Relaxed surfaces of AgGaO2 (Pna21)

Miller indices refer to the conventional cell with roughly a = 5.6 Å, b = 7.1 Å, c = 5.5 Å. A slab's termination, or an adsorbate's site, needn't be the most stable one. Unless it was free, the lattice is the bulk crystal's, which may come from another functional.

A (100) slab with CO added as an adsorbate (16 Ag, 1 C, 16 Ga and 33 O atoms), relaxed in r2SCAN with the first 32 atoms held:
66
Lattice="5.4859 7.1631 0 -5.4859 7.1631 0 0 0 24.0643" pbc="T T F"
O -0.403 1.176 5.881
O -0.403 8.34 5.881
Ag -2.571 7.935 6.364
Ag 2.915 7.935 6.364
O -0.821 4.198 6.458
Ag -0.137 6.33 6.489
O -0.821 11.361 6.458
Ag -0.137 13.493 6.489
O 1.894 2.864 6.719
O 1.894 10.027 6.719
Ga 0.059 2.598 6.852
Ga -2.559 4.301 6.851
Ga 2.927 4.301 6.851
Ga 0.059 9.761 6.852
O -3.239 5.878 7.372
O 2.247 5.878 7.372
O -0.399 2.429 8.675
O -0.399 9.592 8.675
Ga -2.754 6.356 9.118
Ga 2.732 6.356 9.118
O -0.938 6.606 9.206
O 4.548 6.606 9.206
Ag -2.715 9.925 9.256
Ag 2.771 9.925 9.256
Ag -0.069 4.526 9.535
Ag -0.069 11.689 9.535
O -3.663 7.859 9.613
O 1.823 7.859 9.613
Ga -0.006 0.942 9.684
Ga -0.006 8.106 9.684
O -3.205 4.858 10.109
O 2.281 4.858 10.109
O -0.461 8.441 11.442
O -0.455 1.304 11.462
O -0.927 4.304 11.914
Ga -2.767 4.518 11.884
Ga 2.742 4.523 11.879
Ag -2.805 8.072 12.007
Ag 2.705 8.072 11.964
O -0.925 11.428 11.955
Ag -0.062 6.372 12.303
Ag 0.022 13.498 12.334
Ga -0.023 2.814 12.438
O 1.81 3.028 12.413
O 1.813 10.165 12.358
Ga -0.001 9.929 12.46
O -3.155 5.992 12.907
O 2.237 5.954 12.938
O -0.572 9.346 14.121
O -0.501 2.468 14.219
Ga 2.789 6.409 14.648
O 4.582 6.637 14.709
Ga -0.026 7.755 14.716
Ag -2.688 9.961 14.728
Ga 0.157 0.888 14.757
Ga -2.871 6.145 14.768
O -1.016 6.308 15.002
O -3.607 7.834 15.08
O 1.734 7.843 15.06
Ag 2.217 9.985 15.146
Ag 0.277 4.315 15.276
O -3.63 4.818 15.687
Ag -0.259 11.652 15.929
O 2.285 5.179 15.96
C 3.196 4.289 16.512
O -2.673 10.711 17.384

A (100) slab with CO added as an adsorbate (16 Ag, 1 C, 16 Ga and 33 O atoms), relaxed in r2SCAN with the first 32 atoms held:
66
Lattice="5.4859 7.1631 0 -5.4859 7.1631 0 0 0 24.0643" pbc="T T F"
O -0.403 1.176 5.881
O -0.403 8.34 5.881
Ag -2.571 7.935 6.364
Ag 2.915 7.935 6.364
O -0.821 4.198 6.458
Ag -0.137 6.33 6.489
O -0.821 11.361 6.458
Ag -0.137 13.493 6.489
O 1.894 2.864 6.719
O 1.894 10.027 6.719
Ga 0.059 2.598 6.852
Ga -2.559 4.301 6.851
Ga 2.927 4.301 6.851
Ga 0.059 9.761 6.852
O -3.239 5.878 7.372
O 2.247 5.878 7.372
O -0.399 2.429 8.675
O -0.399 9.592 8.675
Ga -2.754 6.356 9.118
Ga 2.732 6.356 9.118
O -0.938 6.606 9.206
O 4.548 6.606 9.206
Ag -2.715 9.925 9.256
Ag 2.771 9.925 9.256
Ag -0.069 4.526 9.535
Ag -0.069 11.689 9.535
O -3.663 7.859 9.613
O 1.823 7.859 9.613
Ga -0.006 0.942 9.684
Ga -0.006 8.106 9.684
O -3.205 4.858 10.109
O 2.281 4.858 10.109
O -0.451 1.288 11.446
O -0.477 8.479 11.452
Ga -2.734 4.504 11.862
Ga 2.703 4.518 11.891
O -0.914 4.261 11.953
Ag 2.701 8.046 12.032
Ag -2.791 8.087 11.984
O -0.948 11.461 11.961
Ag -0.016 6.346 12.304
O 1.838 10.151 12.329
Ag -0.071 13.539 12.305
O 1.788 3.026 12.44
Ga 0.019 9.981 12.405
Ga -0.036 2.757 12.512
O -3.272 5.961 12.845
O 2.297 5.972 12.962
O -0.65 2.169 14.151
O -0.341 9.629 14.219
Ga -2.769 6.216 14.62
O -0.961 6.61 14.612
Ga 0.139 7.972 14.735
Ag -2.617 9.596 14.684
Ga -0.012 0.653 14.819
Ga 2.657 6.176 14.773
Ag 2.663 9.875 14.985
O 4.464 6.356 15.076
O -3.764 7.662 15.123
O 1.822 7.741 15.257
Ag 0.314 11.645 15.285
O 2.252 4.604 15.653
O -2.911 4.784 15.718
Ag -0.768 4.547 16.127
C 1.219 4.024 16.316
O 1.427 2.928 16.804

A (100) slab with CO added as an adsorbate (16 Ag, 1 C, 16 Ga and 33 O atoms), relaxed in r2SCAN with the first 32 atoms held:
66
Lattice="5.4859 7.1631 0 -5.4859 7.1631 0 0 0 24.0643" pbc="T T F"
O -0.403 1.176 5.881
O -0.403 8.34 5.881
Ag -2.571 7.935 6.364
Ag 2.915 7.935 6.364
O -0.821 4.198 6.458
Ag -0.137 6.33 6.489
O -0.821 11.361 6.458
Ag -0.137 13.493 6.489
O 1.894 2.864 6.719
O 1.894 10.027 6.719
Ga 0.059 2.598 6.852
Ga -2.559 4.301 6.851
Ga 2.927 4.301 6.851
Ga 0.059 9.761 6.852
O -3.239 5.878 7.372
O 2.247 5.878 7.372
O -0.399 2.429 8.675
O -0.399 9.592 8.675
Ga -2.754 6.356 9.118
Ga 2.732 6.356 9.118
O -0.938 6.606 9.206
O 4.548 6.606 9.206
Ag -2.715 9.925 9.256
Ag 2.771 9.925 9.256
Ag -0.069 4.526 9.535
Ag -0.069 11.689 9.535
O -3.663 7.859 9.613
O 1.823 7.859 9.613
Ga -0.006 0.942 9.684
Ga -0.006 8.106 9.684
O -3.205 4.858 10.109
O 2.281 4.858 10.109
O -0.462 1.283 11.456
O -0.44 8.438 11.46
O -0.927 4.294 11.949
Ga -2.758 4.536 11.88
Ga 2.745 4.523 11.877
O -0.919 11.42 11.95
Ag -2.784 8.124 12.008
Ag 2.672 8.101 12.03
Ag 0.033 6.346 12.307
Ag -0.016 13.505 12.346
Ga -0.026 2.786 12.44
O 1.794 3.032 12.367
O 1.815 10.193 12.376
Ga -0.001 9.933 12.482
O -3.164 6.032 12.867
O 2.343 6.001 12.895
O -0.534 2.334 14.189
O -0.487 9.405 14.194
Ga 0.144 0.757 14.723
Ga -2.772 6.201 14.696
Ga 2.808 6.181 14.721
Ga 0.13 7.809 14.713
Ag -2.708 9.959 14.845
O -0.935 6.395 14.895
O 4.631 6.464 14.851
Ag 2.514 9.901 14.988
Ag 0.216 4.343 15.146
O 1.869 7.746 15.114
O -3.605 7.813 15.101
O -3.321 4.763 15.611
O 2.317 4.762 15.698
Ag 0.194 11.584 16.17
C -1.391 11.104 17.294
O -2.068 10.782 18.142

A (100) slab with CO added as an adsorbate (16 Ag, 1 C, 16 Ga and 33 O atoms), relaxed in r2SCAN with the first 32 atoms held:
66
Lattice="5.4859 7.1631 0 -5.4859 7.1631 0 0 0 24.0643" pbc="T T F"
O -0.403 1.176 5.881
O -0.403 8.34 5.881
Ag -2.571 7.935 6.364
Ag 2.915 7.935 6.364
O -0.821 4.198 6.458
Ag -0.137 6.33 6.489
O -0.821 11.361 6.458
Ag -0.137 13.493 6.489
O 1.894 2.864 6.719
O 1.894 10.027 6.719
Ga 0.059 2.598 6.852
Ga -2.559 4.301 6.851
Ga 2.927 4.301 6.851
Ga 0.059 9.761 6.852
O -3.239 5.878 7.372
O 2.247 5.878 7.372
O -0.399 2.429 8.675
O -0.399 9.592 8.675
Ga -2.754 6.356 9.118
Ga 2.732 6.356 9.118
O -0.938 6.606 9.206
O 4.548 6.606 9.206
Ag -2.715 9.925 9.256
Ag 2.771 9.925 9.256
Ag -0.069 4.526 9.535
Ag -0.069 11.689 9.535
O -3.663 7.859 9.613
O 1.823 7.859 9.613
Ga -0.006 0.942 9.684
Ga -0.006 8.106 9.684
O -3.205 4.858 10.109
O 2.281 4.858 10.109
O -0.452 1.308 11.446
O -0.459 8.437 11.449
O -0.93 4.3 11.931
Ga -2.757 4.536 11.879
Ga 2.715 4.516 11.896
O -0.934 11.457 11.945
Ag -2.825 8.125 12.003
Ag 2.72 8.075 11.987
Ag -0.001 6.345 12.32
Ag -0.064 13.55 12.335
O 1.781 3.038 12.416
Ga -0.005 9.957 12.396
O 1.809 10.184 12.361
Ga -0.04 2.8 12.494
O -3.254 5.999 12.876
O 2.339 5.974 12.972
O -0.705 2.281 14.133
O -0.515 9.421 14.113
Ga -2.807 6.312 14.665
Ga 2.768 6.361 14.736
Ga 0.106 7.827 14.682
Ga 0.09 0.861 14.84
O -0.965 6.445 14.805
Ag 2.486 10.074 14.895
O -3.644 7.897 15.036
O 1.85 7.938 14.993
Ag -2.251 10.193 15.049
O 4.548 6.551 15.092
Ag 0.105 11.627 15.451
O -3.176 4.915 15.773
O 1.723 5.36 15.93
C 1.77 4.06 16.016
Ag -1.096 4.377 16.328
O 0.848 3.443 16.573

A (100) slab (16 Ag, 16 Ga and 32 O atoms), relaxed in r2SCAN with the first 32 atoms held:
64
Lattice="5.4859 7.1631 0 -5.4859 7.1631 0 0 0 24.0643" pbc="T T F"
O -0.403 1.176 5.881
O -0.403 8.34 5.881
Ag -2.571 7.935 6.364
Ag 2.915 7.935 6.364
O -0.821 4.198 6.458
Ag -0.137 6.33 6.489
O -0.821 11.361 6.458
Ag -0.137 13.493 6.489
O 1.894 2.864 6.719
O 1.894 10.027 6.719
Ga 0.059 2.598 6.852
Ga -2.559 4.301 6.851
Ga 2.927 4.301 6.851
Ga 0.059 9.761 6.852
O -3.239 5.878 7.372
O 2.247 5.878 7.372
O -0.399 2.429 8.675
O -0.399 9.592 8.675
Ga -2.754 6.356 9.118
Ga 2.732 6.356 9.118
O -0.938 6.606 9.206
O 4.548 6.606 9.206
Ag -2.715 9.925 9.256
Ag 2.771 9.925 9.256
Ag -0.069 4.526 9.535
Ag -0.069 11.689 9.535
O -3.663 7.859 9.613
O 1.823 7.859 9.613
Ga -0.006 0.942 9.684
Ga -0.006 8.106 9.684
O -3.205 4.858 10.109
O 2.281 4.858 10.109
O -0.463 1.265 11.451
O -0.478 8.451 11.456
Ga -2.733 4.498 11.869
Ga 2.73 4.506 11.88
O -0.92 11.447 11.909
O -0.916 4.232 11.983
Ag -2.791 8.08 12.004
Ag 2.646 8.079 12.089
Ag 0.074 6.297 12.255
O 1.813 10.158 12.314
Ag -0.026 13.519 12.283
O 1.809 3.005 12.375
Ga -0.007 9.958 12.42
Ga -0.007 2.73 12.501
O -3.227 5.961 12.878
O 2.408 5.995 12.909
O -0.486 2.129 14.195
O -0.398 9.625 14.226
Ga -2.597 6.2 14.628
O -0.814 6.646 14.563
Ga 0.116 0.53 14.719
Ga 0.262 8.027 14.703
Ga 2.728 6.06 14.767
O 4.583 6.25 15.005
Ag -3.014 9.817 15.027
Ag 2.719 9.81 15.11
O -3.635 7.631 15.176
O 1.966 7.748 15.153
Ag 0.538 11.591 15.152
Ag -0.175 4.426 15.511
O -2.541 4.68 15.605
O 2.007 4.667 15.612

A (100) slab (16 Ag, 16 Ga and 32 O atoms), relaxed in HSE06+D4 with the first 32 atoms held:
64
Lattice="5.4859 7.1631 0 -5.4859 7.1631 0 0 0 24.0643" pbc="T T F"
O -0.403 1.176 5.881
O -0.403 8.34 5.881
Ag -2.571 7.935 6.364
Ag 2.915 7.935 6.364
O -0.821 4.198 6.458
Ag -0.137 6.33 6.489
O -0.821 11.361 6.458
Ag -0.137 13.493 6.489
O 1.894 2.864 6.719
O 1.894 10.027 6.719
Ga 0.059 2.598 6.852
Ga -2.559 4.301 6.851
Ga 2.927 4.301 6.851
Ga 0.059 9.761 6.852
O -3.239 5.878 7.372
O 2.247 5.878 7.372
O -0.399 2.429 8.675
O -0.399 9.592 8.675
Ga -2.754 6.356 9.118
Ga 2.732 6.356 9.118
O -0.938 6.606 9.206
O 4.548 6.606 9.206
Ag -2.715 9.925 9.256
Ag 2.771 9.925 9.256
Ag -0.069 4.526 9.535
Ag -0.069 11.689 9.535
O -3.663 7.859 9.613
O 1.823 7.859 9.613
Ga -0.006 0.942 9.684
Ga -0.006 8.106 9.684
O -3.205 4.858 10.109
O 2.281 4.858 10.109
O -0.436 1.267 11.457
O -0.436 8.43 11.457
O -0.931 4.257 11.929
Ga -2.749 4.528 11.871
Ga 2.737 4.528 11.871
O -0.931 11.42 11.929
Ag -2.775 8.138 11.978
Ag 2.711 8.138 11.978
Ag 0.043 6.298 12.244
Ag 0.043 13.461 12.244
O 1.804 3.034 12.339
O 1.804 10.197 12.339
Ga -0.002 2.776 12.427
Ga -0.002 9.939 12.427
O -3.142 6.033 12.837
O 2.344 6.033 12.837
O -0.468 2.322 14.176
O -0.468 9.485 14.176
Ga 0.18 0.742 14.691
Ga -2.69 6.198 14.652
Ga 2.796 6.198 14.652
Ga 0.18 7.905 14.691
O -0.858 6.478 14.756
O 4.628 6.478 14.756
Ag -2.834 9.911 15.035
Ag 2.652 9.911 15.035
O -3.573 7.786 15.057
O 1.913 7.786 15.057
Ag 0.171 4.403 15.21
Ag 0.171 11.566 15.21
O -3.146 4.767 15.604
O 2.34 4.767 15.604

A (100) slab with CO added as an adsorbate (16 Ag, 1 C, 16 Ga and 33 O atoms), relaxed in HSE06+D4 with the first 32 atoms held:
66
Lattice="5.4859 7.1631 0 -5.4859 7.1631 0 0 0 24.0643" pbc="T T F"
O -0.403 1.176 5.881
O -0.403 8.34 5.881
Ag -2.571 7.935 6.364
Ag 2.915 7.935 6.364
O -0.821 4.198 6.458
Ag -0.137 6.33 6.489
O -0.821 11.361 6.458
Ag -0.137 13.493 6.489
O 1.894 2.864 6.719
O 1.894 10.027 6.719
Ga 0.059 2.598 6.852
Ga -2.559 4.301 6.851
Ga 2.927 4.301 6.851
Ga 0.059 9.761 6.852
O -3.239 5.878 7.372
O 2.247 5.878 7.372
O -0.399 2.429 8.675
O -0.399 9.592 8.675
Ga -2.754 6.356 9.118
Ga 2.732 6.356 9.118
O -0.938 6.606 9.206
O 4.548 6.606 9.206
Ag -2.715 9.925 9.256
Ag 2.771 9.925 9.256
Ag -0.069 4.526 9.535
Ag -0.069 11.689 9.535
O -3.663 7.859 9.613
O 1.823 7.859 9.613
Ga -0.006 0.942 9.684
Ga -0.006 8.106 9.684
O -3.205 4.858 10.109
O 2.281 4.858 10.109
O -0.44 1.286 11.444
O -0.439 8.423 11.452
O -0.937 4.266 11.901
Ga -2.751 4.529 11.863
Ga 2.719 4.513 11.885
Ag 2.738 8.091 11.944
O -0.94 11.433 11.914
Ag -2.796 8.136 11.97
Ag 0.016 6.288 12.282
O 1.806 10.186 12.329
Ag -0.035 13.502 12.267
O 1.783 3.036 12.374
Ga 0 9.953 12.376
Ga -0.026 2.788 12.468
O -3.244 5.999 12.835
O 2.355 5.982 12.932
O -0.67 2.284 14.11
O -0.489 9.468 14.109
Ga -2.785 6.317 14.611
Ga 2.765 6.378 14.689
O -0.948 6.492 14.693
Ga 0.116 7.873 14.664
Ga 0.104 0.862 14.814
Ag 2.565 10.077 14.807
O 1.857 7.955 14.941
O 4.547 6.565 15.025
O -3.64 7.878 14.999
Ag -2.223 10.221 15.032
Ag 0.142 11.691 15.48
O -3.133 4.911 15.706
O 1.729 5.388 15.886
C 1.793 4.094 15.984
Ag -1.066 4.433 16.334
O 0.875 3.485 16.548

A (100) slab with H added as an adsorbate (8 Ag, 8 Ga, 1 H and 16 O atoms, net moment 1 μB), relaxed in HSE06+D4 with the first 20 atoms held:
33
Lattice="5.4859 0 0 0 7.1631 0 0 0 24.0643" pbc="T T F"
O 5.082 1.179 5.888
Ag 2.915 0.772 6.366
O 4.666 4.199 6.461
Ag 5.354 6.333 6.494
O 1.895 2.863 6.723
Ga 2.927 4.301 6.848
Ga 0.06 2.599 6.858
O 2.245 5.878 7.368
O 5.089 2.431 8.681
Ga 2.73 6.354 9.114
O 4.545 6.607 9.21
Ag 2.77 2.756 9.258
Ag 5.418 4.53 9.541
O 1.82 0.693 9.611
Ga 5.478 0.943 9.688
O 2.283 4.855 10.104
O 5.026 1.273 11.46
Ga 2.735 4.524 11.876
Ag 2.675 0.948 12.023
O 4.563 4.275 11.953
Ga 5.46 2.757 12.439
O 1.788 3.051 12.393
Ag 5.455 6.32 12.433
O 2.383 5.977 12.949
O 4.982 2.359 14.209
Ga 5.445 0.601 14.59
Ag 2.645 2.511 14.678
Ga 2.617 6.282 14.757
Ag 5.176 4.504 14.956
O 1.632 0.558 15.289
O 4.324 6.542 15.368
O 2.059 4.673 15.569
H 2.152 4.716 16.523
